Relaxed structures from a DFT study of these cases:
- the reaction Mo(CO)6 → Mo(CO)5* + CO on amorphous Ta2O5 with 4.7 OH per nm²
- Mo(CO)6 adsorbed on amorphous Ta2O5 with 4.7 OH per nm²

They can include metastable forms and reference structures, such as a clean host or a free molecule. Learned potentials proposed many of the starting structures, and made any amorphous part.

A slab (C5H12MoO71Ta24), relaxed in r2SCAN+rVV10 with the first 49 atoms held:
113
Lattice="11.1278 0 0 -0.443 11.4116 0 0 0 32.5" pbc="T T F"
H 3.724 9.519 6
H 2.882 7.387 6.176
O 2.842 9.295 6.318
O 2.924 6.495 6.567
H 0.595 9.244 6.573
H 1.854 0.684 7.546
O 0.745 9.534 7.479
H 6.773 5.905 7.679
O 9.882 7.999 7.74
O 7.698 6.181 7.752
O 4.599 10.292 7.785
O 2.536 0.328 8.125
O 4.84 5.154 8.054
Ta 2.679 9.712 8.248
Ta 3.183 6.081 8.387
O 7.596 0.341 8.471
O 9.711 10.951 8.577
H 5.228 4.592 8.747
O 1.61 5.16 8.701
O 10.525 2.332 8.774
O 10.202 5.142 8.752
Ta 9.133 6.652 8.841
O 3.209 7.957 8.753
Ta 5.841 0.005 9.033
O 1.934 2.64 8.963
Ta 10.502 9.309 9.037
O 4.866 1.625 9.154
Ta 9.224 1.087 9.33
Ta 0.372 3.85 9.551
O 7.918 2.576 9.663
O 1.227 9.526 9.707
Ta 3.028 1.444 9.814
O 8.508 8.423 9.819
O 3.427 10.754 9.916
O -0.254 7.551 10.128
O 3.652 5.792 10.381
O 8.093 5.994 10.474
O 5.946 4.169 10.618
O 5.814 10.594 10.649
Ta 7.89 4.029 10.814
O 9.86 3.814 10.904
O 9.649 0.663 11.041
O 5.704 8.032 10.97
O 10.435 9.963 11.014
O 1.763 1.004 11.234
O 3.557 2.826 11.165
O 1.224 3.877 11.188
Ta 7.494 7.897 11.373
O 2.809 8.551 11.393
Ta 0.807 8.438 11.546
Ta 4.328 4.612 11.55
Ta 4.366 9.533 11.61
Ta 0.237 0.004 12.213
O 1.241 6.759 12.419
O 7.723 9.404 12.465
O -0.055 2.041 12.552
O 8.003 3.515 12.588
O 3.722 11.155 12.577
Ta 1.953 2.699 12.713
O 10.22 8.088 12.731
O 0.993 9.977 12.718
O 5.376 5.514 12.88
Ta 10.019 3.584 12.999
O 2.928 4.58 12.957
O 9.986 5.425 12.999
O 7.698 6.821 12.999
O 4.854 8.982 13.338
O 1.601 0.861 13.716
O 3.553 2.259 13.702
O 9.736 11.102 13.702
O 0.806 3.907 13.862
Ta 1.707 5.802 13.991
Ta 9.654 7.008 14.099
Ta 3.435 0.359 14.156
O 3.062 7.117 14.239
Ta 8.235 10.145 14.159
O 6.786 11.326 14.235
Ta 6.502 5.924 14.319
O 9.39 3.194 14.765
O 0.156 6.652 14.932
O 8.661 8.468 14.98
O 2.935 10.001 15.015
O 8.331 5.678 15.148
Ta 4.046 8.485 15.085
O 6.302 4.243 15.225
O 5.648 7.176 15.303
O 4.933 0.755 15.388
O 2.338 5.254 15.845
Ta 8.008 3.779 15.924
Ta 6.594 0.322 16.068
O 5.501 9.66 16.058
O 8.059 10.746 16.176
O 2.447 0.998 16.294
O 7.405 2.03 16.297
H 2.763 6.028 16.263
H 6.141 9.061 16.459
C 2.419 2.098 16.682
O 3.384 7.803 16.805
H 8.455 10.287 16.922
O 10.355 2.64 17.432
C 0.227 3.22 17.414
H 2.898 8.289 17.475
Mo 2.138 3.835 17.585
O 8.291 4.465 17.653
C 4.171 4.004 17.925
O 6.345 0.107 17.953
O 5.277 3.949 18.207
H 8.499 3.95 18.437
H 5.512 10.801 18.453
C 1.612 5.517 18.705
C 2.108 2.793 19.247
O 1.283 6.382 19.374
O 2.097 2.174 20.22
